Relaxed crystal structures

BeSi30N40 (Pm), relaxed in r2SCAN:
{"group": "Pm", "cell": {"a": 7.63, "b": 14.469, "c": 7.634, "beta": 119.99}, "sites": [["Be", "1a", 0.1082, 0, 0.6228], ["Si", "1a", 0.0671, 0, 0.9196], ["Si", "1a", 0.2444, 0, 0.4029], ["Si", "1a", 0.5804, 0, 0.8182], ["N", "1a", 0.3399, 0, 0.0423], ["N", "1a", 0.9792, 0, 0.328], ["N", "1a", 0.6857, 0, 0.6559], ["N", "1a", 0.3315, 0, 0.6527], ["Si", "2c", 0.8278, 0.1001, 0.2295], ["Si", "2c", 0.761, 0.1007, 0.5889], ["Si", "2c", 0.4157, 0.1006, 0.1782], ["N", "2c", 0.6707, 0.0988, 0.9694], ["N", "2c", 0.0268, 0.0933, 0.7107], ["N", "2c", 0.3035, 0.1025, 0.3276], ["N", "2c", 0.6729, 0.1016, 0.3338], ["Si", "2c", 0.175, 0.1954, 0.7714], ["Si", "2c", 0.2327, 0.2002, 0.4072], ["Si", "2c", 0.5915, 0.1992, 0.825], ["N", "2c", 0.3329, 0.1996, 0.0311], ["N", "2c", 0.9709, 0.1999, 0.2994], ["N", "2c", 0.6959, 0.2003, 0.6678], ["N", "2c", 0.3309, 0.1984, 0.6668], ["Si", "2c", 0.8243, 0.2998, 0.2305], ["Si", "2c", 0.7694, 0.2997, 0.594], ["Si", "2c", 0.4061, 0.2999, 0.1751], ["N", "2c", 0.6693, 0.2996, 0.969], ["N", "2c", 0.0312, 0.2975, 0.702], ["N", "2c", 0.2999, 0.3003, 0.3305], ["N", "2c", 0.6667, 0.2998, 0.3334], ["Si", "2c", 0.175, 0.3988, 0.7688], ["Si", "2c", 0.2303, 0.4, 0.4061], ["Si", "2c", 0.5935, 0.3998, 0.8241], ["N", "2c", 0.3295, 0.3998, 0.0304], ["N", "2c", 0.9686, 0.3999, 0.2993], ["N", "2c", 0.7013, 0.3999, 0.67], ["N", "2c", 0.333, 0.3994, 0.6663], ["Si", "1b", 0.8236, 0.5, 0.2302], ["Si", "1b", 0.7697, 0.5, 0.5935], ["Si", "1b", 0.4054, 0.5, 0.175], ["N", "1b", 0.6691, 0.5, 0.9686], ["N", "1b", 0.0312, 0.5, 0.7], ["N", "1b", 0.2989, 0.5, 0.3301], ["N", "1b", 0.6659, 0.5, 0.3329]]}

BeGeSi29N40 (Pm), relaxed in r2SCAN:
{"group": "Pm", "cell": {"a": 7.631, "b": 14.478, "c": 7.631, "beta": 119.8}, "sites": [["Be", "1a", 0.1166, 0, 0.6432], ["Ge", "1a", 0.0547, 0, 0.9366], ["Si", "1a", 0.2435, 0, 0.4064], ["Si", "1a", 0.5802, 0, 0.8187], ["N", "1a", 0.3461, 0, 0.0462], ["N", "1a", 0.9779, 0, 0.3222], ["N", "1a", 0.6864, 0, 0.6562], ["N", "1a", 0.3319, 0, 0.6555], ["Si", "2c", 0.8283, 0.1001, 0.2298], ["Si", "2c", 0.7615, 0.1012, 0.5879], ["Si", "2c", 0.417, 0.1005, 0.1786], ["N", "2c", 0.6723, 0.099, 0.969], ["N", "2c", 0.025, 0.0956, 0.7083], ["N", "2c", 0.3011, 0.1019, 0.326], ["N", "2c", 0.6733, 0.1022, 0.3336], ["Si", "2c", 0.1745, 0.1961, 0.7719], ["Si", "2c", 0.2323, 0.2003, 0.4071], ["Si", "2c", 0.5909, 0.1994, 0.8243], ["N", "2c", 0.3334, 0.1997, 0.0315], ["N", "2c", 0.9708, 0.2001, 0.2984], ["N", "2c", 0.6944, 0.2005, 0.6663], ["N", "2c", 0.3307, 0.1985, 0.6667], ["Si", "2c", 0.8243, 0.3, 0.2298], ["Si", "2c", 0.7693, 0.2999, 0.5937], ["Si", "2c", 0.4068, 0.3, 0.1754], ["N", "2c", 0.669, 0.2997, 0.9686], ["N", "2c", 0.0311, 0.2981, 0.7028], ["N", "2c", 0.3003, 0.3003, 0.3309], ["N", "2c", 0.6671, 0.3, 0.3332], ["Si", "2c", 0.175, 0.399, 0.7697], ["Si", "2c", 0.2305, 0.4, 0.4064], ["Si", "2c", 0.5929, 0.3998, 0.8237], ["N", "2c", 0.3302, 0.3999, 0.0308], ["N", "2c", 0.9689, 0.4, 0.2985], ["N", "2c", 0.7006, 0.4, 0.6694], ["N", "2c", 0.3328, 0.3995, 0.6665], ["Si", "1b", 0.8238, 0.5, 0.2296], ["Si", "1b", 0.7696, 0.5, 0.5934], ["Si", "1b", 0.4063, 0.5, 0.1755], ["N", "1b", 0.6688, 0.5, 0.9684], ["N", "1b", 0.0311, 0.5, 0.7008], ["N", "1b", 0.2996, 0.5, 0.3307], ["N", "1b", 0.6664, 0.5, 0.3329]]}

BeSi12N16 (P1), relaxed in r2SCAN:
{"group": "P1", "cell": {"a": 7.73, "b": 7.733, "c": 5.648, "alpha": 89.46, "beta": 90.83, "gamma": 119.43}, "sites": [["Be", "1a", 0.1207, 0.5377, 0.6494], ["Si", "1a", 0.7912, 0.3623, 0.7116], ["Si", "1a", 0.4875, 0.5707, 0.6582], ["Si", "1a", 0.4313, 0.9179, 0.6574], ["Si", "1a", 0.5073, 0.0778, 0.1625], ["Si", "1a", 0.5639, 0.4898, 0.1644], ["Si", "1a", 0.9195, 0.431, 0.1785], ["Si", "1a", 0.253, 0.1715, 0.4493], ["Si", "1a", 0.8337, 0.0806, 0.4477], ["Si", "1a", 0.917, 0.7471, 0.4502], ["Si", "1a", 0.1574, 0.2533, 0.9435], ["Si", "1a", 0.0851, 0.8263, 0.9475], ["Si", "1a", 0.7475, 0.9115, 0.9525], ["N", "1a", 0.6574, 0.6155, 0.431], ["N", "1a", 0.3843, 0.043, 0.4291], ["N", "1a", 0.9491, 0.3421, 0.4523], ["N", "1a", 0.6125, 0.6543, 0.9316], ["N", "1a", 0.015, 0.3769, 0.9287], ["N", "1a", 0.3446, 0.9542, 0.9288], ["N", "1a", 0.3106, 0.3195, 0.6967], ["N", "1a", 0.6882, 1.0052, 0.6995], ["N", "1a", 0.9943, 0.6703, 0.6991], ["N", "1a", 0.3112, 0.3201, 0.1942], ["N", "1a", 0.9994, 0.6818, 0.1998], ["N", "1a", 0.6837, 0.0003, 0.1969], ["N", "1a", 0.3474, 0.6774, 0.5977], ["N", "1a", 0.6637, 0.3333, 0.1296], ["N", "1a", 0.0027, -0.0006, 0.45], ["N", "1a", 0.0001, -0.0026, 0.9497]]}

BeGeSi5N8 (Pm), relaxed in r2SCAN:
{"group": "Pm", "cell": {"a": 7.753, "b": 2.89, "c": 7.706, "beta": 119.87}, "sites": [["Be", "1a", 0.11, 0, 0.625], ["Ge", "1a", -0.0571, 0, 0.8036], ["Si", "1a", 0.1469, 0, 0.2726], ["Si", "1a", 0.4948, 0, 0.6783], ["N", "1a", 0.247, 0, -0.104], ["N", "1a", 0.8846, 0, 0.1672], ["N", "1a", 0.6013, 0, 0.5189], ["N", "1a", 0.247, 0, 0.5231], ["Si", "1b", 0.7406, 0.5, 0.0896], ["Si", "1b", 0.6768, 0.5, 0.4459], ["Si", "1b", 0.3293, 0.5, 0.041], ["N", "1b", 0.5834, 0.5, 0.8279], ["N", "1b", -0.0621, 0.5, 0.5955], ["N", "1b", 0.2125, 0.5, 0.1873], ["N", "1b", 0.585, 0.5, 0.1922]]}

BeGeSi29N40 (P1), relaxed in r2SCAN:
{"group": "P1", "cell": {"a": 9.576, "b": 14.485, "c": 7.628, "alpha": 90, "beta": 113.3, "gamma": 52.77}, "sites": [["Be", "1a", -0.0056, 0.0024, -0.0048], ["Ge", "1a", 0.2021, 0.9196, 0.8509], ["Si", "1a", 0.0301, 0.1843, 0.991], ["Si", "1a", 0.0328, 0.7909, 0.9924], ["Si", "1a", 0.0266, 0.3885, 0.9932], ["Si", "1a", 0.0284, 0.5901, 0.9939], ["Si", "1a", 0.0743, 0.9705, 0.3991], ["Si", "1a", 0.0786, 0.1678, 0.4064], ["Si", "1a", 0.0806, 0.7689, 0.4077], ["Si", "1a", 0.0793, 0.3683, 0.41], ["Si", "1a", 0.0821, 0.5678, 0.4122], ["Si", "1a", 0.6601, 0.1361, 0.049], ["Si", "1a", 0.6627, 0.3345, 0.0475], ["Si", "1a", 0.663, 0.5347, 0.0483], ["Si", "1a", 0.6688, 0.733, 0.0512], ["Si", "1a", 0.6645, 0.9352, 0.0488], ["Si", "1a", 0.4378, 0.9249, 0.2324], ["Si", "1a", 0.4384, 0.7254, 0.2329], ["Si", "1a", 0.43, 0.1276, 0.2239], ["Si", "1a", 0.4343, 0.5267, 0.2257], ["Si", "1a", 0.4293, 0.3287, 0.2231], ["Si", "1a", 0.4879, 0.905, 0.6435], ["Si", "1a", 0.4883, 0.7054, 0.6438], ["Si", "1a", 0.4825, 0.1073, 0.642], ["Si", "1a", 0.4869, 0.5056, 0.6421], ["Si", "1a", 0.4835, 0.3063, 0.6422], ["Si", "1a", 0.8419, 0.1643, 0.5803], ["Si", "1a", 0.8426, 0.9622, 0.5809], ["Si", "1a", 0.8512, 0.3594, 0.5871], ["Si", "1a", 0.8541, 0.7591, 0.5894], ["Si", "1a", 0.8542, 0.5587, 0.5907], ["N", "1a", 0.2925, 0.8833, 0.1519], ["N", "1a", 0.2897, 0.0829, 0.1517], ["N", "1a", 0.2866, 0.2852, 0.1497], ["N", "1a", 0.2882, 0.4859, 0.1502], ["N", "1a", 0.2927, 0.6842, 0.1524], ["N", "1a", 0.5658, 0.7741, 0.7894], ["N", "1a", 0.5549, 0.9785, 0.7871], ["N", "1a", 0.5507, 0.1797, 0.7859], ["N", "1a", 0.5552, 0.3779, 0.7859], ["N", "1a", 0.5549, 0.5784, 0.7872], ["N", "1a", 0.9129, 0.035, 0.1504], ["N", "1a", 0.9227, 0.2295, 0.1459], ["N", "1a", 0.9247, 0.8319, 0.147], ["N", "1a", 0.9226, 0.4308, 0.1501], ["N", "1a", 0.9266, 0.6303, 0.1526], ["N", "1a", 0.917, 0.0333, 0.51], ["N", "1a", 0.9206, 0.2318, 0.5105], ["N", "1a", 0.9221, 0.8315, 0.5112], ["N", "1a", 0.9261, 0.4299, 0.5185], ["N", "1a", 0.9275, 0.6294, 0.5193], ["N", "1a", 0.2254, 0.0092, 0.4874], ["N", "1a", 0.2259, 0.811, 0.4875], ["N", "1a", 0.2222, 0.2106, 0.4852], ["N", "1a", 0.2257, 0.6107, 0.4873], ["N", "1a", 0.2235, 0.4107, 0.4866], ["N", "1a", 0.5893, 0.8646, 0.1187], ["N", "1a", 0.5891, 0.665, 0.1187], ["N", "1a", 0.5825, 0.0665, 0.1157], ["N", "1a", 0.5877, 0.4649, 0.1171], ["N", "1a", 0.5813, 0.2683, 0.1145], ["N", "1a", 0.5943, 0.8629, 0.4895], ["N", "1a", 0.5944, 0.6624, 0.4898], ["N", "1a", 0.5857, 0.0654, 0.4844], ["N", "1a", 0.5911, 0.464, 0.4856], ["N", "1a", 0.5852, 0.2663, 0.4836], ["N", "1a", 0.9737, 0.1067, 0.8441], ["N", "1a", 0.975, 0.9141, 0.8449], ["N", "1a", 0.961, 0.3141, 0.8488], ["N", "1a", 0.9641, 0.7165, 0.8503], ["N", "1a", 0.9614, 0.5158, 0.8513]]}

BeGe20Si10N40 (Pm), relaxed in r2SCAN:
{"group": "Pm", "cell": {"a": 7.938, "b": 15.01, "c": 7.898, "beta": 119.98}, "sites": [["Be", "1a", 0.1083, 0, 0.6299], ["Ge", "1a", 0.064, 0, 0.9333], ["Ge", "1a", 0.2549, 0, 0.4106], ["Si", "1a", 0.5724, 0, 0.8185], ["N", "1a", 0.346, 0, 0.0527], ["N", "1a", 0.984, 0, 0.3394], ["N", "1a", 0.6706, 0, 0.6595], ["N", "1a", 0.3294, 0, 0.665], ["Ge", "2c", 0.826, 0.0992, 0.2276], ["Ge", "2c", 0.7554, 0.1, 0.5907], ["Si", "2c", 0.4171, 0.1, 0.1773], ["N", "2c", 0.6611, 0.0986, 0.9593], ["N", "2c", 0.0265, 0.0893, 0.7111], ["N", "2c", 0.307, 0.1018, 0.3199], ["N", "2c", 0.6636, 0.1016, 0.329], ["Ge", "2c", 0.176, 0.1931, 0.7739], ["Ge", "2c", 0.2389, 0.2002, 0.407], ["Si", "2c", 0.5895, 0.1993, 0.8262], ["N", "2c", 0.3413, 0.1991, 0.0412], ["N", "2c", 0.9732, 0.1996, 0.3017], ["N", "2c", 0.6903, 0.2, 0.6756], ["N", "2c", 0.3401, 0.1982, 0.6725], ["Ge", "2c", 0.8219, 0.2996, 0.228], ["Ge", "2c", 0.7633, 0.2994, 0.5952], ["Si", "2c", 0.4081, 0.2997, 0.1738], ["N", "2c", 0.6603, 0.2996, 0.959], ["N", "2c", 0.0292, 0.2963, 0.7011], ["N", "2c", 0.306, 0.3, 0.3232], ["N", "2c", 0.6574, 0.2997, 0.3284], ["Ge", "2c", 0.1768, 0.3982, 0.7712], ["Ge", "2c", 0.2371, 0.4, 0.405], ["Si", "2c", 0.5912, 0.3997, 0.8249], ["N", "2c", 0.3387, 0.3997, 0.0403], ["N", "2c", 0.9714, 0.3998, 0.3011], ["N", "2c", 0.6951, 0.3998, 0.677], ["N", "2c", 0.342, 0.3993, 0.6711], ["Ge", "1b", 0.8216, 0.5, 0.2273], ["Ge", "1b", 0.7632, 0.5, 0.5943], ["Si", "1b", 0.4077, 0.5, 0.1735], ["N", "1b", 0.66, 0.5, 0.9582], ["N", "1b", 0.029, 0.5, 0.6987], ["N", "1b", 0.3054, 0.5, 0.3227], ["N", "1b", 0.6569, 0.5, 0.3276]]}

BeGe2Si28N40 (Pm), relaxed in r2SCAN:
{"group": "Pm", "cell": {"a": 7.65, "b": 14.511, "c": 7.642, "beta": 119.92}, "sites": [["Be", "1a", 0.1132, 0, 0.6419], ["Ge", "1a", 0.0573, 0, 0.9383], ["Ge", "1a", 0.2516, 0, 0.4085], ["Si", "1a", 0.5841, 0, 0.8243], ["N", "1a", 0.3477, 0, 0.0517], ["N", "1a", 0.9729, 0, 0.3268], ["N", "1a", 0.6838, 0, 0.6556], ["N", "1a", 0.3352, 0, 0.6705], ["Si", "2c", 0.8292, 0.1008, 0.2324], ["Si", "2c", 0.7613, 0.1016, 0.5894], ["Si", "2c", 0.4196, 0.1021, 0.1776], ["N", "2c", 0.6751, 0.0996, 0.9715], ["N", "2c", 0.0249, 0.0958, 0.7104], ["N", "2c", 0.3045, 0.1081, 0.323], ["N", "2c", 0.6746, 0.1031, 0.3354], ["Si", "2c", 0.1746, 0.1963, 0.771], ["Si", "2c", 0.2322, 0.2028, 0.4067], ["Si", "2c", 0.5913, 0.1997, 0.8251], ["N", "2c", 0.3361, 0.2007, 0.0298], ["N", "2c", 0.9712, 0.2009, 0.3003], ["N", "2c", 0.6953, 0.2009, 0.6679], ["N", "2c", 0.3308, 0.1987, 0.6661], ["Si", "2c", 0.8238, 0.3003, 0.2303], ["Si", "2c", 0.7696, 0.3001, 0.5944], ["Si", "2c", 0.4068, 0.3006, 0.1749], ["N", "2c", 0.6689, 0.3, 0.9688], ["N", "2c", 0.0312, 0.2982, 0.7025], ["N", "2c", 0.2993, 0.3019, 0.3292], ["N", "2c", 0.6668, 0.3004, 0.3337], ["Si", "2c", 0.1749, 0.3992, 0.769], ["Si", "2c", 0.2294, 0.4007, 0.4054], ["Si", "2c", 0.5927, 0.3999, 0.8235], ["N", "2c", 0.3303, 0.4003, 0.0301], ["N", "2c", 0.968, 0.4003, 0.2987], ["N", "2c", 0.7011, 0.4002, 0.6701], ["N", "2c", 0.3325, 0.3996, 0.6658], ["Si", "1b", 0.8227, 0.5, 0.2296], ["Si", "1b", 0.7698, 0.5, 0.5937], ["Si", "1b", 0.4058, 0.5, 0.175], ["N", "1b", 0.6682, 0.5, 0.9681], ["N", "1b", 0.031, 0.5, 0.7002], ["N", "1b", 0.2985, 0.5, 0.3294], ["N", "1b", 0.6657, 0.5, 0.333]]}

BeGe20Si10N40 (Pm), relaxed in r2SCAN:
{"group": "Pm", "cell": {"a": 13.765, "b": 3.012, "c": 20.888, "beta": 109.45}, "sites": [["Be", "1a", 1.0391, 0, 0.8684], ["Ge", "1a", 0.0028, 0, 0.9705], ["Ge", "1a", 0.4245, 0, 0.6728], ["Ge", "1a", 0.8262, 0, 0.4742], ["Ge", "1a", 0.2257, 0, 0.2742], ["Ge", "1a", 0.6252, 0, 0.0741], ["Ge", "1a", 0.1773, 0, 0.116], ["Ge", "1a", 0.5763, 0, 0.914], ["Ge", "1a", 0.9787, 0, 0.7171], ["Ge", "1a", 0.3747, 0, 0.5141], ["Ge", "1a", 0.7763, 0, 0.3152], ["Si", "1a", 0.7994, 0, 0.0117], ["Si", "1a", 0.1975, 0, 0.8118], ["Si", "1a", 0.6002, 0, 0.6109], ["Si", "1a", 0.0015, 0, 0.4125], ["Si", "1a", 0.4023, 0, 0.212], ["N", "1a", 0.1403, 0, 0.9488], ["N", "1a", 0.5439, 0, 0.748], ["N", "1a", 0.9447, 0, 0.5491], ["N", "1a", 0.3453, 0, 0.3484], ["N", "1a", 0.7448, 0, 0.1486], ["N", "1a", 0.0523, 0, 0.1314], ["N", "1a", 0.4494, 0, 0.9252], ["N", "1a", 0.849, 0, 0.7261], ["N", "1a", 0.2481, 0, 0.5258], ["N", "1a", 0.6489, 0, 0.3257], ["N", "1a", 0.8041, 0, 0.9292], ["N", "1a", 0.2149, 0, 0.733], ["N", "1a", 0.6122, 0, 0.5311], ["N", "1a", 0.0126, 0, 0.3322], ["N", "1a", 0.4112, 0, 0.1311], ["N", "1a", 0.07, 0, 0.8017], ["N", "1a", 0.4703, 0, 0.5996], ["N", "1a", 0.8712, 0, 0.4007], ["N", "1a", 0.2721, 0, 0.201], ["N", "1a", 0.6701, 0, 0.0006], ["Ge", "1b", 0.9754, 0.5, 0.1281], ["Ge", "1b", 0.5751, 0.5, 0.3267], ["Ge", "1b", 0.1742, 0.5, 0.5274], ["Ge", "1b", 0.7745, 0.5, 0.7242], ["Ge", "1b", 0.3745, 0.5, 0.9244], ["Ge", "1b", 0.8206, 0.5, 0.8824], ["Ge", "1b", 0.424, 0.5, 0.0852], ["Ge", "1b", 0.0245, 0.5, 0.2862], ["Ge", "1b", 0.6244, 0.5, 0.4852], ["Ge", "1b", 0.2242, 0.5, 0.6863], ["Si", "1b", 0.2015, 0.5, 0.9871], ["Si", "1b", 0.7986, 0.5, 0.1887], ["Si", "1b", 0.3991, 0.5, 0.3881], ["Si", "1b", 0.9985, 0.5, 0.5894], ["Si", "1b", 0.598, 0.5, 0.7871], ["N", "1b", 0.8569, 0.5, 0.0508], ["N", "1b", 0.4568, 0.5, 0.2509], ["N", "1b", 0.0558, 0.5, 0.4517], ["N", "1b", 0.6546, 0.5, 0.6502], ["N", "1b", 0.2541, 0.5, 0.8521], ["N", "1b", 0.9624, 0.5, 0.8938], ["N", "1b", 0.5516, 0.5, 0.0754], ["N", "1b", 0.1521, 0.5, 0.2757], ["N", "1b", 0.7514, 0.5, 0.4742], ["N", "1b", 0.3509, 0.5, 0.6738], ["N", "1b", 0.1873, 0.5, 0.0678], ["N", "1b", 0.7868, 0.5, 0.2685], ["N", "1b", 0.3862, 0.5, 0.4677], ["N", "1b", 0.9866, 0.5, 0.6689], ["N", "1b", 0.5877, 0.5, 0.8676], ["N", "1b", 0.9287, 0.5, 0.2004], ["N", "1b", 0.5292, 0.5, 0.3996], ["N", "1b", 0.1288, 0.5, 0.6004], ["N", "1b", 0.7283, 0.5, 0.7974], ["N", "1b", 0.3304, 0.5, 0.9987]]}
